Relaxed point defects in ScInP2O8 (I-4m2)

Each is one defect in a periodic cell, named by the atoms that it adds and removes. Nearby atoms may have rearranged, and its site needn't be the most stable one. Unless it was free, the lattice is the bulk crystal's, which may come from another functional.

In in place of one O atom (In9O63P16Sc8, charge +3), loosely relaxed in r2SCAN:
96
Lattice="6.6422 -6.6422 5.8467 6.6422 6.6422 5.8467 -6.6422 -6.6422 5.8467" pbc="T T T"
O 0.013 -1.179 1.955
O 1.176 -3.365 3.392
O -1.226 -3.29 3.424
In 1.656 1.214 4.052
P -0.017 -3.329 4.365
In 3.852 -0.495 4.447
O -3.346 -4.513 4.846
O 3.185 -2.338 4.847
O 3.331 -4.628 4.872
O 3.356 2.108 4.867
O -0.041 -4.518 5.335
O 0.067 -2.113 5.328
Sc -0.006 -6.61 5.844
P 3.289 -3.484 5.874
O 2.119 -0.001 6.155
O 4.521 -6.736 6.326
O 2.118 -6.709 6.359
O -4.562 -6.646 6.397
O -2.138 -6.601 6.409
O 4.542 -0.067 6.385
O -2.139 -3.315 6.809
O 4.473 -3.336 6.823
O 4.491 3.312 6.829
O 2.125 -3.471 6.857
In 6.605 -3.271 7.241
P 3.332 -6.698 7.305
P -3.353 -6.636 7.327
In 0.026 -3.359 7.3
P 3.255 -0.009 7.26
In 6.638 3.311 7.304
O 0.128 -5.457 7.735
O 6.419 -5.436 7.741
O -0.003 -7.808 7.797
O -0.01 -1.197 7.825
O 6.68 -1.183 7.786
O 6.626 1.165 7.788
O 3.167 -1.215 8.197
O 3.238 1.197 8.196
O 3.339 -7.89 8.277
O -3.336 -7.83 8.333
O 3.379 -5.486 8.257
O -3.392 -5.426 8.326
P 0.14 -6.613 8.73
P 6.528 -6.624 8.715
Sc -3.17 -3.218 8.699
Sc 9.915 3.217 8.734
Sc 3.304 -9.967 8.774
Sc 3.285 -3.347 8.763
P 6.616 -0.009 8.778
O 1.166 -9.947 9.244
O 5.409 -3.236 9.234
O -1.25 -9.938 9.27
O 7.823 -3.375 9.311
O -1.166 -3.349 9.255
O 1.221 -3.312 9.282
O 1.277 -6.648 9.739
O -1.008 -6.46 9.746
O 5.42 -0.024 9.741
O 5.484 -6.72 9.822
O 1.16 0.025 9.785
O 7.78 -0.008 9.783
P -0.03 -9.936 10.213
In 3.336 -6.654 10.214
P 0.027 -3.307 10.242
P 6.544 -3.243 10.233
In 3.297 -0.009 10.219
In 9.928 -0.057 10.256
O 3.287 -8.797 10.711
O 3.345 -4.497 10.693
O 9.987 -2.184 10.66
O 3.333 -2.133 10.698
O -0.064 -8.705 11.147
O 6.62 -4.533 11.129
O -0.009 -11.123 11.19
O 0.034 -4.498 11.219
O -0.017 -2.099 11.186
O 6.59 -2.101 11.22
P 3.299 -9.98 11.68
Sc 0.1 -6.585 11.727
P 3.329 -3.315 11.679
P 9.969 -3.308 11.7
Sc 13.244 0.01 11.658
Sc 6.472 -6.784 11.859
O 4.487 -6.665 12.217
O 2.113 -6.641 12.188
O 8.753 -3.33 12.621
O 2.147 -9.98 12.707
O 2.154 -3.315 12.67
O 4.502 -3.336 12.677
P 3.28 -6.643 13.169
In 6.625 -3.303 13.185
O 6.645 -5.492 13.608
O 3.29 -7.843 14.123
O 3.285 -5.456 14.121
P 6.636 -6.633 14.646
O 5.443 -6.621 15.597

In in place of one O atom (In9O63P16Sc8, charge +5), loosely relaxed in r2SCAN:
96
Lattice="6.6422 -6.6422 5.8467 6.6422 6.6422 5.8467 -6.6422 -6.6422 5.8467" pbc="T T T"
O 0.189 -1.066 1.769
O 1.156 -3.221 3.335
O -1.244 -3.267 3.44
O 1.162 0.009 3.919
P -0.004 -3.263 4.372
In 3.154 0.075 4.556
O 3.307 -2.103 4.791
O -3.43 -4.493 4.892
O 3.333 -4.465 4.863
O 3.366 2.171 4.872
O 0.044 -4.489 5.283
O -0.005 -2.075 5.364
Sc 6.22 -6.247 5.843
P 3.312 -3.258 5.829
Sc 0.013 -0.002 5.915
Sc 6.731 -0.003 5.95
O 2.106 -6.605 6.273
O 4.536 -0.015 6.31
O -2.079 -6.511 6.371
O 2.119 -0.004 6.425
O 4.435 -6.659 6.452
O 4.488 -3.275 6.821
O 2.146 -3.231 6.826
O -2.154 -3.382 6.851
O 4.427 3.444 6.87
P 3.184 -6.613 7.35
In 0.003 -3.288 7.286
In 6.647 -3.239 7.331
P 3.367 0.015 7.326
In 6.417 3.156 7.366
O 0.177 -7.827 7.631
O 0.121 -5.435 7.659
O 6.713 -5.391 7.749
P -2.645 -6.581 7.766
O 6.692 -1.174 7.784
O 6.693 1.143 7.804
O -3.492 -7.865 7.925
O 0.162 -1.2 7.953
O 3.409 1.259 8.234
O 3.127 -7.801 8.317
O -3.458 -5.431 8.28
O 3.181 -5.414 8.29
O 3.372 -1.144 8.346
P 0.052 -6.646 8.558
P 6.687 -6.572 8.736
Sc 3.331 -3.325 8.706
Sc 3.25 -9.892 8.788
Sc 9.94 -3.275 8.78
P 6.709 -0.028 8.782
Sc 9.971 3.227 8.822
P 0.128 -0.025 8.915
O -1.545 -6.727 8.961
O -1.217 -9.845 9.221
O -1.173 -3.361 9.244
O 1.187 -9.828 9.297
O 7.841 -3.351 9.292
O 5.43 -3.32 9.254
O 1.259 -3.406 9.372
O 5.45 -6.711 9.584
O 7.879 -0.034 9.745
O 0.877 -6.617 9.801
O 5.549 -0.015 9.778
O 1.243 -0.054 10.116
In 3.525 0.188 10.121
P -0.04 -9.802 10.204
In 3.358 -6.683 10.235
P -0.004 -3.432 10.225
P 6.628 -3.35 10.234
In 9.951 -0.018 10.21
O 3.481 -4.544 10.635
O 3.355 -8.786 10.728
O 9.943 -2.122 10.691
O 3.346 -2.126 10.884
O -0.055 -11.008 11.176
O -0.1 -8.629 11.181
O -0.136 -4.603 11.216
O 6.613 -4.572 11.193
O -0.003 -2.215 11.243
O 6.606 -2.151 11.189
Sc 6.748 0.001 11.597
P 3.304 -9.95 11.728
P 3.468 -3.493 11.702
P 9.928 -3.284 11.692
In 1.77 -1.458 12.116
O 2.209 -6.618 12.153
O 4.616 -6.621 12.23
O 2.178 -3.493 12.607
O 2.123 -9.897 12.701
O 4.561 -3.464 12.736
O 8.758 -3.336 12.67
In 6.689 -3.366 13.149
P 3.393 -6.649 13.159
O 6.876 -5.474 13.825
O 3.374 -7.851 14.103
O 3.342 -5.462 14.144
O 5.501 -6.615 15.639

In in place of one O atom (In9O63P16Sc8, charge -1), loosely relaxed in r2SCAN:
96
Lattice="6.6422 -6.6422 5.8467 6.6422 6.6422 5.8467 -6.6422 -6.6422 5.8467" pbc="T T T"
O -0.451 -1.101 1.99
Sc 3.41 -3.408 3.013
O -1.172 -3.345 3.428
O 1.247 -3.263 3.428
O 1.145 -0.115 3.82
P 0.037 -3.308 4.375
In 3.342 -0.044 4.435
O -3.274 -4.426 4.815
O 3.276 -4.531 4.908
O 3.345 -2.185 4.942
O 3.307 2.125 4.905
O 0.067 -4.505 5.341
O -0.014 -2.108 5.339
Sc -0.002 -6.628 5.847
P -3.299 -3.304 5.841
P 3.31 -3.361 5.906
P 3.339 3.312 5.861
O 2.044 -6.727 6.341
O 4.382 -6.595 6.296
O 2.106 -0.053 6.319
O 4.516 0.007 6.335
O -1.885 -6.535 6.562
O -2.131 -3.327 6.816
O 4.492 -3.399 6.884
O 2.137 -3.332 6.893
O 4.497 3.309 6.864
P 3.229 -6.643 7.307
In 0.012 -3.317 7.286
In 6.659 -3.285 7.315
P 3.305 -0.035 7.292
In 6.663 3.443 7.3
P -3.114 -6.745 7.457
O 6.706 -5.449 7.735
O 0.192 -5.453 7.802
O -0.137 -1.157 7.767
O 6.586 -1.14 7.77
O 6.652 1.219 7.769
O 0.067 -7.818 7.862
O 3.238 -5.434 8.234
O 3.331 -1.249 8.217
O 3.279 1.198 8.209
O 3.306 -7.842 8.265
O -3.267 -5.507 8.408
O -2.909 -7.943 8.485
P 0.081 -6.606 8.799
P 6.561 -6.598 8.753
Sc -3.31 -3.389 8.764
Sc 3.342 -3.336 8.811
P 6.608 0.04 8.751
Sc 3.363 3.319 8.767
O -1.207 -3.563 9.117
O 7.883 -3.235 9.236
O -1.168 -9.99 9.315
O 1.236 -9.963 9.301
O 5.492 -3.347 9.253
O 1.194 -3.173 9.357
O 7.781 -0.015 9.74
O 5.454 0.07 9.747
O 0.947 0.176 9.681
O 1.236 -6.624 9.814
O -1.084 -6.525 9.796
O 5.452 -6.443 9.819
In 3.337 -6.719 10.232
P -0.121 -3.259 10.168
P 6.698 -3.307 10.216
In 9.844 -0.06 10.212
In 3.277 0.107 10.188
P 0.03 -9.932 10.256
O 3.34 -8.767 10.707
O 3.431 -4.677 10.668
O 9.972 -2.177 10.701
O 3.623 -2.382 10.849
O -0.545 -1.982 10.849
O 6.8 -4.524 11.126
O 0.005 -11.117 11.235
O 0.022 -8.723 11.202
O -0.005 -4.38 11.224
O 6.644 -2.12 11.196
Sc 12.949 0.094 11.529
Sc 0.014 -6.569 11.698
Sc 6.626 -6.623 11.652
P 3.585 -3.615 11.745
In 1.89 -1.321 11.973
O 2.08 -6.696 12.213
O 4.485 -6.675 12.236
O 2.163 -10.005 12.66
O 4.722 -3.655 12.745
O 2.406 -3.545 12.723
O 8.817 -3.282 12.709
P 3.273 -6.702 13.175
In 6.747 -3.291 13.173
O 6.589 -5.444 13.477
O 3.278 -7.922 14.109
O 3.215 -5.514 14.15
P 6.481 -6.563 14.522
O 5.258 -6.447 15.455

In in place of one O atom (In9O63P16Sc8, charge -3), loosely relaxed in r2SCAN:
96
Lattice="6.6422 -6.6422 5.8467 6.6422 6.6422 5.8467 -6.6422 -6.6422 5.8467" pbc="T T T"
O -0.67 -0.995 2.069
O -1.169 -3.376 3.512
O 1.326 -3.289 3.602
O 1.099 -0.113 3.807
P 0.053 -3.315 4.424
In 3.321 -0.024 4.425
O -3.315 -4.434 4.826
O 3.346 -4.525 4.898
O 3.293 2.136 4.889
O 3.411 -2.168 4.954
O 0.055 -4.51 5.405
O -0.033 -2.098 5.376
Sc -0.004 -6.622 5.835
P 3.345 -3.359 5.897
P 3.327 3.316 5.858
O 2.006 -6.721 6.345
O 4.316 -6.611 6.274
O 2.109 -0.05 6.304
O 4.516 0.029 6.321
O -1.815 -6.445 6.642
O -2.137 -3.318 6.807
O 4.513 -3.414 6.891
O 2.159 -3.341 6.861
O 4.468 3.286 6.86
P 3.193 -6.662 7.307
In 0.029 -3.306 7.298
In 6.675 -3.27 7.307
P 3.31 -0.025 7.283
In 6.681 3.478 7.305
P -3.082 -6.712 7.449
O 0.255 -5.43 7.847
O 6.671 -5.371 7.779
O 6.577 -1.182 7.782
O -0.127 -1.137 7.758
O 6.634 1.163 7.762
O 0.066 -7.805 7.85
O 3.236 -5.453 8.238
O 3.342 -1.262 8.168
O 3.27 1.194 8.201
O 3.252 -7.856 8.265
O -3.294 -5.476 8.405
O -2.905 -7.909 8.499
Sc -3.24 -10.009 8.839
P 0.088 -6.602 8.802
P 6.489 -6.53 8.771
Sc -3.293 -3.367 8.75
Sc 3.362 -3.338 8.812
P 6.604 0.008 8.752
Sc 3.396 3.292 8.77
O -1.208 -3.524 9.087
O 7.924 -3.2 9.228
O -1.156 -9.971 9.287
O 1.249 -9.921 9.302
O 5.539 -3.384 9.25
O 1.209 -3.151 9.307
O 7.793 -0.017 9.729
O 0.948 0.199 9.677
O 1.233 -6.674 9.824
O -1.096 -6.533 9.771
O 5.467 0.049 9.764
O 5.433 -6.319 9.897
P -0.098 -3.266 10.145
P 0.033 -9.89 10.241
In 3.331 -6.694 10.236
P 6.742 -3.303 10.206
In 3.224 -0.006 10.241
In 9.842 -0.041 10.201
O 3.363 -8.753 10.7
O 3.352 -4.639 10.681
O 3.766 -2.364 10.718
O 9.977 -2.17 10.7
O -0.497 -1.977 10.806
O 0.004 -4.467 11.079
O 6.894 -4.511 11.116
O 0.017 -11.068 11.221
O 0 -8.684 11.183
O 6.672 -2.107 11.173
Sc 12.883 0.171 11.51
P 3.342 -9.938 11.673
Sc 6.629 -6.607 11.656
Sc 0.001 -6.533 11.688
P 3.649 -3.519 11.684
O 2.071 -6.699 12.212
O 4.479 -6.646 12.245
In 1.716 -1.15 12.172
O 2.164 -9.956 12.652
O 4.802 -3.662 12.66
O 2.526 -3.343 12.698
O 8.805 -3.273 12.702
P 3.262 -6.666 13.171
In 6.771 -3.272 13.167
O 6.618 -5.431 13.467
O 3.28 -7.882 14.112
O 3.182 -5.46 14.117
P 6.492 -6.546 14.517
O 5.24 -6.411 15.397

In in place of one O atom (In9O63P16Sc8, charge +2, atomic moments summing to 0.8 μB), loosely relaxed in r2SCAN:
96
Lattice="6.6422 -6.6422 5.8467 6.6422 6.6422 5.8467 -6.6422 -6.6422 5.8467" pbc="T T T"
O -0.294 -1.222 1.833
O -1.21 -3.382 3.409
O 1.202 -3.22 3.439
In 1.729 -1.118 3.982
P -0.055 -3.365 4.386
In 3.757 0.418 4.466
O 3.312 -4.531 4.832
O 3.255 2.325 4.844
O -3.306 -4.508 4.866
O 3.387 -2.204 4.853
O 0.032 -2.084 5.283
O 0 -4.523 5.357
P -3.304 -3.325 5.839
P 3.336 -3.386 5.855
O -2.128 -6.68 6.335
O 4.489 -6.57 6.318
O -4.56 -6.642 6.357
O 2.087 -6.63 6.371
O 2.029 -0.016 6.413
O 4.508 0.05 6.421
O 4.502 -3.378 6.838
O -2.119 -3.299 6.822
O 2.135 -3.328 6.8
O 4.487 3.332 6.837
In 6.617 3.269 7.243
P -3.334 -6.662 7.279
P 3.309 -6.618 7.304
In 0.007 -3.348 7.333
In 6.644 -3.332 7.304
P 3.254 -0.006 7.341
O 0.049 -7.837 7.755
O 0.016 -5.487 7.779
O 6.586 -5.487 7.764
O -0.063 -1.179 7.788
O 6.63 -1.181 7.785
O 6.678 1.174 7.792
O -3.362 -7.928 8.18
O -3.291 -5.455 8.241
O 3.366 -7.829 8.254
O 3.313 -5.424 8.272
O 3.306 -1.218 8.283
O 3.246 1.202 8.293
P 0.113 -6.67 8.739
P 6.485 -6.695 8.686
Sc 3.304 -9.962 8.778
Sc 3.323 -3.336 8.782
P 6.627 -0.007 8.776
O 1.187 -3.353 9.243
O 7.835 -3.319 9.238
O -1.164 -9.968 9.256
O 1.222 -9.966 9.274
O -1.225 -3.365 9.267
O 5.434 -3.367 9.282
O 1.269 -6.672 9.729
O -1.021 -6.729 9.772
O 5.449 -6.592 9.81
O 1.15 -0.035 9.764
O 5.446 0.007 9.752
O 7.794 -0.014 9.775
P 0.029 -9.981 10.238
In 3.325 -6.651 10.214
P -0.009 -3.357 10.212
P 6.647 -3.346 10.218
In 3.302 -0.011 10.235
In 9.922 0.019 10.254
O 3.348 -8.792 10.694
O 3.296 -4.52 10.698
O 3.305 -2.165 10.722
O 9.969 -2.034 10.73
O 0.008 -11.187 11.183
O 0.017 -8.786 11.209
O -0.025 -4.574 11.164
O 6.722 -4.563 11.174
O 0.007 -2.162 11.174
O 6.635 -2.155 11.191
Sc 0.074 -6.695 11.726
P 3.31 -3.352 11.689
P 9.95 -3.187 11.723
Sc 6.633 -0.041 11.684
Sc 13.234 -0.017 11.652
Sc 6.497 -6.543 11.865
O 2.106 -6.666 12.193
O 4.487 -6.645 12.213
O 2.162 -9.96 12.675
O 2.153 -3.375 12.705
O 4.516 -3.393 12.656
O 8.782 -3.23 12.707
In 6.674 -3.304 13.15
P 3.283 -6.669 13.167
O 6.585 -5.461 13.678
O 3.291 -7.858 14.12
O 3.293 -5.472 14.126
Sc 3.298 -9.905 14.581
P 6.61 -6.664 14.649
Sc 3.472 -3.449 14.561
O 5.432 -6.665 15.621

In in place of one O atom (In9O63P16Sc8, charge +4, atomic moments summing to 0.7 μB), loosely relaxed in r2SCAN:
96
Lattice="6.6422 -6.6422 5.8467 6.6422 6.6422 5.8467 -6.6422 -6.6422 5.8467" pbc="T T T"
O 0.108 -1.176 1.899
O -1.229 -3.305 3.431
O 1.181 -3.28 3.364
O 1.123 0.018 3.916
P 0.001 -3.292 4.371
In 3.097 0.051 4.566
O 3.311 -2.117 4.819
O -3.383 -4.526 4.898
O 3.343 -4.478 4.87
O 3.345 2.161 4.874
O 0.035 -4.503 5.308
O -0.009 -2.09 5.336
Sc 6.326 -6.38 5.73
P 3.319 -3.277 5.843
P -3.331 -3.339 5.884
Sc 6.685 0 5.948
O 2.149 -6.624 6.261
O 4.503 -0.007 6.293
O 4.493 -6.668 6.409
O 2.084 -0.004 6.442
O -1.969 -6.543 6.48
O 2.149 -3.252 6.83
O 4.494 -3.284 6.83
O -2.15 -3.385 6.863
O 4.452 3.409 6.854
P 3.256 -6.626 7.32
In 0.008 -3.268 7.289
In 6.642 -3.29 7.318
P 3.344 0.011 7.328
In 6.474 3.191 7.348
O 0.245 -7.812 7.665
O 6.683 -5.466 7.717
O 0.241 -5.41 7.681
O 0.015 -1.162 7.813
O 6.615 -1.187 7.787
O 6.625 1.137 7.797
P -2.506 -6.58 7.879
O -3.302 -7.879 8.153
O 3.395 1.242 8.247
O 3.192 -7.814 8.294
O -3.378 -5.448 8.343
O 3.232 -5.425 8.264
O 3.372 -1.165 8.324
P 0.164 -6.617 8.581
P 6.625 -6.607 8.745
Sc 3.326 -3.329 8.719
Sc 3.279 -9.92 8.784
Sc 9.951 -3.28 8.792
P 0.022 0.022 8.773
P 6.639 -0.033 8.785
Sc 9.994 3.22 8.839
O -1.393 -6.639 9.061
O -1.202 -9.858 9.222
O 1.199 -9.895 9.286
O -1.166 -3.302 9.275
O 1.252 -3.32 9.326
O 5.42 -3.335 9.254
O 7.833 -3.338 9.267
O 5.414 -6.664 9.649
O 7.834 -0.032 9.727
O 0.996 -6.608 9.825
O 1.165 0.041 9.827
O 5.492 -0.006 9.8
In 3.415 0.119 10.149
P -0.022 -9.843 10.205
In 3.303 -6.689 10.232
P 0.026 -3.334 10.24
P 6.625 -3.341 10.22
In 9.933 -0.019 10.201
O 3.34 -8.814 10.73
O 3.369 -4.541 10.666
O 9.943 -2.132 10.694
O 3.364 -2.128 10.855
O -0.058 -11.046 11.177
O -0.064 -8.651 11.166
O 6.621 -4.554 11.171
O -0.062 -4.536 11.211
O 0.06 -2.119 11.243
O 6.612 -2.14 11.181
Sc 6.763 0.012 11.604
Sc 6.58 -6.632 11.716
P 3.429 -3.449 11.698
P 9.938 -3.294 11.695
O 2.126 -6.645 12.179
O 4.521 -6.632 12.185
In 1.9 -1.246 12.35
O 2.129 -9.949 12.705
O 4.541 -3.46 12.719
O 2.171 -3.362 12.654
O 8.771 -3.333 12.679
In 6.683 -3.342 13.127
P 3.327 -6.656 13.151
O 6.678 -5.449 13.642
O 3.335 -7.855 14.102
O 3.29 -5.46 14.121
O 5.432 -6.588 15.563

In in place of one O atom (In9O63P16Sc8, charge -2, atomic moments summing to 0.8 μB), loosely relaxed in r2SCAN:
96
Lattice="6.6422 -6.6422 5.8467 6.6422 6.6422 5.8467 -6.6422 -6.6422 5.8467" pbc="T T T"
O -0.572 -1.011 2.028
O -1.16 -3.352 3.464
O 1.292 -3.268 3.52
O 1.122 -0.103 3.816
P 0.05 -3.3 4.403
In 3.331 -0.028 4.432
O -3.296 -4.438 4.826
O 3.313 -4.517 4.898
O 3.39 -2.168 4.944
O 3.298 2.138 4.902
O 0.059 -4.496 5.377
O -0.028 -2.091 5.36
Sc -0.021 -6.612 5.846
P -3.296 -3.3 5.832
P 3.332 -3.352 5.898
P 3.338 3.322 5.863
O 2.011 -6.723 6.345
O 4.331 -6.59 6.283
O 2.109 -0.048 6.31
O 4.518 0.03 6.328
O -1.886 -6.481 6.589
O -2.131 -3.322 6.813
O 4.505 -3.402 6.888
O 2.151 -3.327 6.872
O 4.491 3.296 6.862
P 3.198 -6.648 7.308
In 0.022 -3.297 7.292
In 6.671 -3.257 7.311
P 3.31 -0.024 7.285
In 6.673 3.481 7.303
P -3.124 -6.703 7.468
O 0.045 -7.802 7.849
O 0.205 -5.435 7.82
O 6.71 -5.383 7.761
O -0.134 -1.132 7.763
O 6.579 -1.141 7.774
O 6.649 1.212 7.768
O 3.22 -5.441 8.24
O 3.343 -1.253 8.19
O 3.273 1.198 8.207
O 3.276 -7.844 8.268
O -3.282 -5.469 8.427
O -2.927 -7.918 8.486
Sc -3.228 -10.026 8.839
P 0.075 -6.598 8.799
P 6.524 -6.536 8.766
Sc -3.295 -3.365 8.76
Sc 3.354 -3.338 8.816
P 6.608 0.042 8.752
Sc 3.382 3.304 8.772
O -1.208 -3.536 9.097
O 5.527 -3.366 9.246
O 7.911 -3.19 9.228
O -1.154 -9.961 9.292
O 1.246 -9.918 9.301
O 1.198 -3.16 9.318
O 7.784 -0.003 9.741
O 0.948 0.198 9.683
O 1.227 -6.648 9.815
O -1.097 -6.52 9.784
O 5.456 0.08 9.75
O 5.443 -6.35 9.864
P 0.034 -9.891 10.247
In 3.333 -6.709 10.23
P -0.109 -3.256 10.15
P 6.729 -3.291 10.207
In 3.246 0.033 10.209
In 9.843 -0.042 10.207
O 3.365 -8.761 10.698
O 3.397 -4.67 10.664
O 9.983 -2.165 10.704
O 3.739 -2.389 10.781
O -0.517 -1.968 10.814
O 6.87 -4.502 11.12
O 0.002 -4.42 11.144
O 0.014 -11.067 11.229
O 0.008 -8.684 11.193
O 6.659 -2.102 11.183
Sc 12.908 0.161 11.527
Sc 6.629 -6.602 11.656
Sc 0.007 -6.535 11.691
P 3.648 -3.584 11.709
In 1.785 -1.298 12.067
O 2.079 -6.701 12.208
O 4.482 -6.655 12.238
O 2.166 -9.966 12.654
O 4.793 -3.68 12.699
O 2.502 -3.478 12.713
O 8.818 -3.266 12.711
P 3.268 -6.68 13.174
In 6.77 -3.272 13.165
O 6.619 -5.428 13.473
O 3.284 -7.895 14.115
O 3.195 -5.488 14.138
P 6.485 -6.54 14.525
O 5.244 -6.409 15.421

In in place of one P atom (In9O64P15Sc8, charge -2), loosely relaxed in r2SCAN:
96
Lattice="6.6422 -6.6422 5.8467 6.6422 6.6422 5.8467 -6.6422 -6.6422 5.8467" pbc="T T T"
Sc 0 -0.021 0.048
O -0.001 -1.198 1.955
P 0 -0.004 2.931
O -1.192 -3.324 3.387
O 1.19 -3.324 3.387
O 1.18 0.017 3.901
P -0.001 -3.322 4.366
In 3.3 0.019 4.383
O -3.213 -4.504 4.763
O 3.211 -4.504 4.761
O 3.21 -2.138 4.761
O 3.307 2.139 4.868
O -0.002 -4.523 5.318
O -0.001 -2.121 5.317
P -3.249 -3.32 5.742
P 3.248 -3.321 5.742
P 3.323 3.32 5.836
Sc -0.001 -6.65 5.943
Sc 6.642 0.016 5.894
O -2.122 -6.604 6.344
O 2.12 -6.604 6.343
O 2.122 -0.037 6.343
O -4.516 -6.626 6.36
O 4.515 -6.626 6.359
O 4.517 -0.022 6.361
O 4.464 -3.319 6.617
O -2.106 -3.322 6.772
O 2.104 -3.322 6.772
O 4.515 3.324 6.814
P -3.309 -6.631 7.308
P 3.308 -6.631 7.307
In -0.002 -3.32 7.307
In 6.642 -3.327 7.266
P 3.309 -0.014 7.308
In 6.643 3.319 7.307
O 6.641 -5.506 7.758
O 0 -5.426 7.845
O 0.001 -1.216 7.842
O 6.644 -1.144 7.764
O 6.641 1.19 7.801
O -0.001 -7.786 8
O -3.302 -7.839 8.255
O 3.3 -7.838 8.255
O -3.283 -5.443 8.272
O 3.283 -5.443 8.272
O 3.282 -1.201 8.272
O 3.305 1.194 8.256
Sc 3.332 -3.322 8.675
Sc 3.34 3.321 8.722
P 6.642 0 8.78
P -0.001 -6.569 8.875
O 5.231 -3.328 8.87
O 8.051 -3.332 8.874
P 0 -0.073 8.873
O -1.213 -9.965 9.285
O 1.213 -9.964 9.286
O -1.202 -3.321 9.298
O 1.201 -3.321 9.298
O 5.463 -6.624 9.748
O 5.462 -0.023 9.749
O 7.822 -0.019 9.75
O -1.184 -6.532 9.856
O 1.183 -6.532 9.855
O 1.183 -0.11 9.853
P -0.001 -9.964 10.231
In 3.342 -6.622 10.231
P 0 -3.322 10.248
In 6.638 -3.311 10.23
In 3.341 -0.021 10.232
In 9.943 -0.021 10.231
O 3.432 -8.78 10.608
O 3.338 -4.502 10.713
O 3.343 -2.142 10.713
O 9.94 -2.143 10.713
O -0.001 -11.178 11.177
O -0.001 -8.751 11.178
O -0.001 -4.512 11.228
O 0 -2.131 11.227
O 6.643 -4.729 11.586
O 6.645 -1.909 11.596
P 3.319 -3.322 11.683
Sc 6.642 -6.628 11.784
O 2.125 -6.662 12.207
O 4.52 -6.68 12.191
O 2.177 -9.96 12.465
O 2.128 -3.32 12.661
O 4.463 -3.323 12.7
O 8.823 -3.325 12.701
P 3.333 -6.655 13.155
In 6.643 -3.324 13.198
O 6.643 -5.499 13.842
O 3.357 -7.844 14.119
O 3.339 -5.448 14.102
Sc 3.307 -9.964 14.523
Sc 3.302 -3.322 14.567
O 5.459 -6.753 15.699

In in place of one P atom (In9O64P15Sc8, charge -1, atomic moments summing to 0.9 μB), loosely relaxed in r2SCAN:
96
Lattice="6.6422 -6.6422 5.8467 6.6422 6.6422 5.8467 -6.6422 -6.6422 5.8467" pbc="T T T"
Sc -0.002 -0.02 0.043
O -0.002 -1.186 1.96
O -1.193 -3.325 3.384
O 1.191 -3.324 3.385
O 1.176 0.028 3.912
P -0.001 -3.323 4.358
In 3.307 0.013 4.385
O -3.221 -4.501 4.775
O 3.215 -4.506 4.77
O 3.216 -2.142 4.773
O 3.293 2.144 4.855
O -0.003 -4.521 5.317
O 0 -2.125 5.315
P -3.255 -3.317 5.752
P 3.252 -3.326 5.751
Sc -0.007 -6.608 5.936
Sc 0.007 -0.033 5.929
Sc 6.644 0.015 5.889
O -2.119 -6.609 6.346
O 2.112 -6.61 6.348
O 2.119 -0.032 6.345
O -4.517 -6.629 6.357
O 4.513 -6.626 6.356
O 4.517 -0.018 6.358
O 4.465 -3.322 6.64
O -2.107 -3.321 6.78
O 2.105 -3.324 6.779
O 4.504 3.323 6.808
In 6.638 -3.326 7.233
P -3.311 -6.633 7.308
P 3.307 -6.629 7.307
In -0.001 -3.32 7.306
P 3.31 -0.012 7.307
In 6.642 3.319 7.307
O 6.636 -5.49 7.774
O 0.002 -5.426 7.837
O -0.001 -1.215 7.833
O 6.651 -1.159 7.777
O 6.642 1.179 7.806
O 0.001 -7.787 7.979
O -3.306 -7.838 8.258
O 3.303 -7.834 8.258
O -3.291 -5.44 8.27
O 3.291 -5.435 8.268
O 3.287 -1.204 8.27
O 3.308 1.193 8.259
Sc -3.286 -3.33 8.682
Sc 3.291 -3.315 8.681
Sc 3.338 3.323 8.726
P 6.638 -6.64 8.785
P 6.646 -0.007 8.787
P 0.003 -6.573 8.866
O 5.245 -3.311 8.877
O 8.039 -3.342 8.877
P -0.004 -0.068 8.861
O -1.214 -9.965 9.285
O 1.213 -9.964 9.286
O -1.197 -3.322 9.298
O 1.199 -3.319 9.298
O 5.462 -6.616 9.761
O -1.18 -6.538 9.843
O 1.184 -6.535 9.846
O 1.178 -0.102 9.84
O 5.466 -0.035 9.76
O 7.822 -0.028 9.762
P -0.001 -9.964 10.231
In 3.336 -6.627 10.232
In 6.639 -3.305 10.233
In 3.335 -0.014 10.232
In 9.947 -0.017 10.232
P 0.001 -3.321 10.255
O 3.428 -8.78 10.618
O 3.347 -4.502 10.7
O 3.353 -2.146 10.703
O 9.934 -2.143 10.7
O -0.001 -11.177 11.176
O -0.001 -8.751 11.176
O -0.001 -4.513 11.23
O 0.001 -2.129 11.229
O 6.655 -4.719 11.584
O 6.63 -1.918 11.597
P 3.326 -3.326 11.677
P 9.958 -3.319 11.677
O 2.129 -6.661 12.204
O 4.53 -6.674 12.195
O 2.174 -9.959 12.489
O 2.138 -3.322 12.655
O 4.477 -3.33 12.688
O 8.809 -3.318 12.689
P 3.334 -6.658 13.154
In 6.643 -3.321 13.229
O 6.64 -5.497 13.818
O 3.35 -7.853 14.114
O 3.338 -5.453 14.105
Sc 3.303 -3.324 14.572
O 5.458 -6.748 15.689
